Relaxed structures: R-3c Cr2O3(01-12) on P3121 AlPO4(10-10)

2 cells of Cr2O3(01-12) on 1 of AlPO4(10-10), with [2-1-10] along [1-210]; the film is strained by +1.5% and −1.0% in the plane and −0.9% along its normal. The learned potential PET-MAD placed the film on the substrate, for up to three pairs of terminations. DFT then relaxed up to 6 Å on each side of the interface, with the rest of the substrate held and the rest of the film rigid, and the same atoms of each slab alone.

The interface (15 Al, 40 Cr, 120 O and 15 P atoms), relaxed in r2SCAN+rVV10:
190
Lattice="4.8919 0 0 0 10.8831 0 0 0 56" pbc="T T F"
O 4.5 2.461 7.271
O 2.451 1.32 8.309
P 3.928 1.812 8.436
O 4.664 0.504 8.943
Al 1.43 0.247 9.111
O 3.707 8.447 9.646
O 3.943 2.711 9.74
O 1.906 10.123 10.372
P 2.846 8.904 10.731
Al 3.436 2.731 11.335
O 1.879 7.85 11.317
O 1.774 2.127 11.508
O 3.637 9.487 11.976
O 3.629 4.21 12.16
O 4.44 1.387 12.456
O 4.465 6.528 12.562
Al 1.153 7.257 12.738
P 1.083 1.711 12.807
P 3.583 5.421 13.109
Al 3.459 10.724 13.114
O 2.152 5.903 13.297
O 1.815 0.494 13.365
O 1.104 2.861 13.794
O 1.078 8.542 13.955
O 4.102 4.93 14.465
O 4.196 10.214 14.601
Al 0.189 3.628 15.082
P 0.192 9.069 15.082
O 4.196 7.925 15.564
O 4.102 2.325 15.7
O 1.083 9.581 16.207
O 1.154 4.297 16.357
O 2.153 1.303 16.825
O 1.988 6.586 16.839
P 3.573 1.814 17.035
Al 3.575 7.255 17.037
Al 1.129 0 17.364
P 1.127 5.442 17.366
O 4.434 0.669 17.562
O 4.599 5.953 17.576
O 3.6 2.959 18.044
O 3.529 8.558 18.194
O 1.656 4.93 18.701
O 1.75 10.214 18.837
Al 2.635 3.628 19.319
P 2.638 9.069 19.319
O 1.75 7.925 19.8
O 1.656 2.325 19.937
O 3.529 9.581 20.444
O 3.6 4.297 20.594
O 4.599 1.303 21.062
O 4.434 6.586 21.075
P 1.127 1.814 21.271
Al 1.129 7.255 21.274
Al 3.575 0 21.601
P 3.573 5.442 21.603
O 1.988 0.669 21.799
O 2.153 5.953 21.813
O 1.154 2.959 22.28
O 1.083 8.558 22.43
O 4.102 4.93 22.938
O 4.196 10.214 23.074
Al 0.189 3.628 23.555
P 0.192 9.069 23.555
O 4.196 7.925 24.037
O 4.102 2.325 24.173
O 1.065 9.591 24.702
O 1.21 4.314 24.762
O 1.86 6.736 24.954
O 2.192 1.296 25.393
P 3.614 1.827 25.544
Al 3.45 7.348 25.491
P 1.198 5.552 25.64
O 4.543 5.857 25.932
Al 1.178 10.852 25.945
O 4.497 0.71 26.08
O 3.659 3.033 26.488
O 1.985 5.24 26.895
O 3.233 8.307 26.873
Al 3.608 4.624 27.13
O 1.758 10.178 27.421
P 2.257 8.832 27.994
O 1.095 7.85 28.236
O 4.648 4.878 28.426
O 2.829 6.131 29.447
O 2.909 8.903 29.362
P 4.065 5.308 29.812
Al 1.687 7.397 29.98
O 0.227 6.275 30.427
O 3.83 4.019 30.535
O 1.517 8.174 31.616
O 2.351 0.154 31.88
O 1.441 2.874 31.953
O 2.333 5.612 32.03
Cr 0.774 1.119 32.348
Cr 3.061 3.816 32.324
Cr 3.039 9.282 32.278
Cr 0.685 6.447 32.394
O 4.061 2.185 32.947
O 4.031 7.66 32.935
O 4.624 10.332 32.883
O 4.622 4.926 33.063
Cr 3.134 0.612 33.63
Cr 0.632 8.76 33.634
Cr 0.664 3.324 33.683
Cr 3.113 6.053 33.72
O 2.35 9.638 34.045
O 1.44 1.478 34.11
O 2.34 4.219 34.147
O 1.419 6.982 34.113
O 3.87 0.58 35.483
O 4.797 3.296 35.52
O 3.879 6.038 35.536
O 4.815 8.761 35.452
Cr 0.664 1.47 35.901
Cr 3.107 4.189 35.911
Cr 0.678 6.921 35.909
Cr 3.115 9.639 35.878
O 2.177 2.609 36.61
O 1.599 5.344 36.615
O 2.186 8.068 36.603
O 1.605 10.769 36.597
Cr 3.12 1.075 37.317
Cr 0.662 3.795 37.317
Cr 3.12 6.517 37.317
Cr 0.662 9.237 37.317
O 4.829 1.77 37.707
O 3.845 4.49 37.707
O 4.829 7.212 37.707
O 3.845 9.932 37.707
O 2.383 0.898 39.1
O 1.399 3.62 39.101
O 2.383 6.34 39.1
O 1.399 9.061 39.101
Cr 0.675 1.594 39.49
Cr 3.108 4.315 39.49
Cr 0.675 7.036 39.49
Cr 3.108 9.757 39.49
O 4.567 0.181 40.2
O 4.107 2.9 40.2
O 4.567 5.622 40.2
O 4.107 8.342 40.2
Cr 3.108 1.485 40.909
Cr 0.674 4.206 40.908
Cr 3.108 6.926 40.909
Cr 0.674 9.648 40.908
O 1.399 2.18 41.299
O 2.383 4.901 41.299
O 1.399 7.622 41.299
O 2.383 10.343 41.299
O 3.845 1.309 42.693
O 4.829 4.029 42.692
O 3.845 6.751 42.693
O 4.829 9.471 42.692
Cr 0.662 2.005 43.082
Cr 3.121 4.725 43.082
Cr 0.662 7.446 43.082
Cr 3.121 10.167 43.082
O 1.661 0.59 43.791
O 2.121 3.312 43.792
O 1.661 6.031 43.791
O 2.121 8.753 43.792
Cr 3.098 1.778 44.534
Cr 0.684 4.498 44.535
Cr 3.098 7.219 44.534
Cr 0.684 9.94 44.535
O 4.798 2.553 44.924
O 3.878 5.274 44.925
O 4.798 7.994 44.924
O 3.878 10.716 44.925
O 2.347 1.641 46.268
O 1.437 4.362 46.268
O 2.347 7.083 46.268
O 1.437 9.803 46.268
Cr 0.626 2.406 46.707
Cr 3.157 5.126 46.707
Cr 0.626 7.847 46.707
Cr 3.157 10.567 46.707
O 4.604 0.892 47.524
O 4.072 3.612 47.523
O 4.604 6.334 47.524
O 4.072 9.053 47.523
Cr 2.967 2.054 48.08
Cr 0.816 4.774 48.079
Cr 2.967 7.495 48.08
Cr 0.816 10.216 48.079
O 2.369 0.261 48.494
O 1.414 2.983 48.496
O 2.369 5.702 48.494
O 1.414 8.424 48.496

The strained slab of R-3c Cr2O3(01-12) alone (40 Cr and 60 O atoms), relaxed in r2SCAN+rVV10:
100
Lattice="4.8919 0 0 0 10.8831 0 0 0 30.24" pbc="T T F"
O 2.171 0.144 6.842
O 1.26 2.865 6.842
O 2.171 5.585 6.842
O 1.26 8.306 6.842
Cr 0.599 1.089 7.295
Cr 2.831 3.81 7.295
Cr 0.599 6.531 7.295
Cr 2.831 9.252 7.295
O 3.867 2.204 7.858
O 4.455 4.924 7.857
O 3.867 7.645 7.857
O 4.455 10.366 7.857
Cr 2.962 0.617 8.575
Cr 0.469 3.338 8.575
Cr 2.962 6.059 8.575
Cr 0.469 8.78 8.575
O 1.262 1.514 9.038
O 2.169 4.235 9.038
O 1.262 6.955 9.038
O 2.169 9.676 9.038
O 3.698 0.595 10.425
O 4.624 3.316 10.425
O 3.698 6.037 10.425
O 4.624 8.757 10.425
Cr 0.49 1.482 10.829
Cr 2.94 4.203 10.829
Cr 0.49 6.924 10.829
Cr 2.94 9.645 10.829
O 2.004 2.625 11.532
O 1.427 5.346 11.532
O 2.004 8.067 11.532
O 1.427 10.787 11.532
Cr 2.944 1.084 12.243
Cr 0.486 3.804 12.243
Cr 2.944 6.526 12.243
Cr 0.486 9.246 12.243
O 4.653 1.779 12.633
O 3.67 4.5 12.634
O 4.653 7.221 12.633
O 3.67 9.941 12.634
O 2.208 0.907 14.027
O 1.224 3.629 14.028
O 2.208 6.349 14.027
O 1.224 9.07 14.028
Cr 0.499 1.603 14.416
Cr 2.932 4.324 14.417
Cr 0.499 7.045 14.416
Cr 2.932 9.765 14.417
O 4.391 0.19 15.127
O 3.932 2.909 15.126
O 4.391 5.631 15.127
O 3.932 8.351 15.126
Cr 2.932 1.494 15.835
Cr 0.498 4.215 15.835
Cr 2.932 6.935 15.835
Cr 0.498 9.657 15.835
O 1.224 2.189 16.225
O 2.207 4.91 16.225
O 1.224 7.631 16.225
O 2.207 10.352 16.225
O 3.67 1.318 17.619
O 4.654 4.038 17.618
O 3.67 6.76 17.619
O 4.654 9.48 17.618
Cr 0.486 2.014 18.008
Cr 2.945 4.734 18.008
Cr 0.486 7.455 18.008
Cr 2.945 10.176 18.008
O 1.486 0.599 18.718
O 1.945 3.321 18.718
O 1.486 6.04 18.718
O 1.945 8.762 18.718
Cr 2.922 1.787 19.46
Cr 0.508 4.507 19.461
Cr 2.922 7.228 19.46
Cr 0.508 9.948 19.461
O 4.622 2.562 19.851
O 3.702 5.283 19.851
O 4.622 8.003 19.851
O 3.702 10.725 19.851
O 2.171 1.65 21.195
O 1.261 4.371 21.194
O 2.171 7.092 21.195
O 1.261 9.812 21.194
Cr 0.451 2.415 21.633
Cr 2.981 5.135 21.633
Cr 0.451 7.856 21.633
Cr 2.981 10.576 21.633
O 3.897 3.621 22.449
O 3.897 9.062 22.449
O 4.428 0.901 22.45
O 4.428 6.343 22.45
Cr 2.791 2.063 23.006
Cr 0.64 4.783 23.006
Cr 2.791 7.504 23.006
Cr 0.64 10.225 23.006
O 2.194 0.27 23.42
O 1.238 2.992 23.422
O 2.194 5.711 23.42
O 1.238 8.433 23.422
